Relaxed structures from a DFT study of the aqueous cleavage of the Si-C bond of Si(OH)3-CH3 (a cluster model of a low-k organosilicate) by water; 3 further explicit waters

They can include metastable forms and fragments. Learned potentials proposed many of the starting structures.

The reactants' complex (1 C, 14 H, 7 O and 1 Si atoms, singlet), relaxed in B3LYP-D4 in a continuum of water:
23
pbc="F F F"
O -1.024 -1.622 0.571
Si -0.076 -0.534 1.37
O -0.851 0.908 1.568
O 1.285 -0.257 0.461
C 0.334 -1.198 3.038
O -1.352 -0.592 -1.983
O -1.172 1.955 -0.992
O 1.301 -1.38 -1.994
O 1.527 2.19 -0.822
H -1.268 -1.384 -0.353
H -1.084 1.387 0.739
H 1.37 -0.754 -0.396
H -0.577 -1.332 3.642
H 0.839 -2.173 2.954
H 1.004 -0.509 3.575
H -2.053 -0.755 -2.631
H -1.387 0.373 -1.768
H -1.675 2.736 -1.267
H -0.214 2.205 -1.038
H 0.352 -1.171 -2.155
H 1.354 -2.348 -2.016
H 1.831 2.89 -0.225
H 1.538 1.366 -0.279

The products' complex (1 C, 14 H, 7 O and 1 Si atoms, singlet), relaxed in B3LYP-D4 in a continuum of water:
23
pbc="F F F"
O -0.803 -1.671 -0.027
Si 0.311 -1.41 1.129
O 1.825 -1.861 0.747
O 0.406 0.203 1.5
C -2.885 1.251 0.515
O -0.222 -2.313 2.384
O -0.636 -0.016 -2.153
O 1.195 1.581 -0.824
O 3.151 -0.356 -1.048
H -0.772 -1.096 -0.838
H 2.337 -1.333 0.075
H 0.94 1.309 0.085
H -3.613 2.065 0.642
H -3.263 0.527 -0.221
H -2.732 0.743 1.479
H 0.324 -2.369 3.182
H -0.415 0.645 1.769
H -0.189 -0.435 -2.904
H 0.005 0.65 -1.813
H 2.549 0.424 -1.096
H 1.281 2.546 -0.808
H 3.132 -0.747 -1.935
H -1.929 1.663 0.161

An intermediate (1 C, 14 H, 7 O and 1 Si atoms, singlet), relaxed in B3LYP-D4 in a continuum of water:
23
pbc="F F F"
O -0.449 1.216 1.929
Si 0.296 0.093 1.088
O 0.953 0.323 -0.287
O 0.335 -1.281 1.884
C -2.394 -0.8 -0.343
O 0.58 2.768 -1.424
O 1.408 -3.308 0.709
O 2.005 -1.87 -1.518
O -0.692 3.539 0.844
H -0.547 2.159 1.54
H -0.168 4.22 1.294
H 0.738 1.846 -1.096
H -3.362 -1.11 -0.763
H -2.456 -0.856 0.754
H -2.183 0.233 -0.66
H -0.007 2.669 -2.189
H 0.748 -2.109 1.445
H -1.609 -1.475 -0.714
H 0.75 -3.987 0.493
H 1.671 -1.019 -1.133
H 2.953 -1.732 -1.66
H 1.674 -2.909 -0.163
H -0.242 3.391 -0.031

An intermediate (1 C, 14 H, 7 O and 1 Si atoms, singlet), relaxed in B3LYP-D4 in a continuum of water:
23
pbc="F F F"
O 1.304 0.341 -0.589
Si -0.232 -0.299 -1.065
O 0.693 -1.49 -2.032
O -0.912 0.938 0.051
C -1.253 0.323 -2.526
O -0.892 -1.529 -0.064
O 0.142 -1.499 2.461
O 0.007 2.326 2.069
O 1.722 0.453 1.915
H 2.022 -0.105 -1.063
H 0.183 -1.875 -2.756
H -0.288 -1.563 1.565
H -2.264 0.635 -2.218
H -1.349 -0.408 -3.344
H -0.759 1.219 -2.943
H -0.679 -2.41 -0.405
H -1.878 0.917 0.068
H 0.559 -2.361 2.612
H 1.173 -0.353 2.236
H -0.401 1.88 1.26
H 0.323 3.191 1.768
H 1.135 1.272 2.123
H 1.645 0.399 0.88
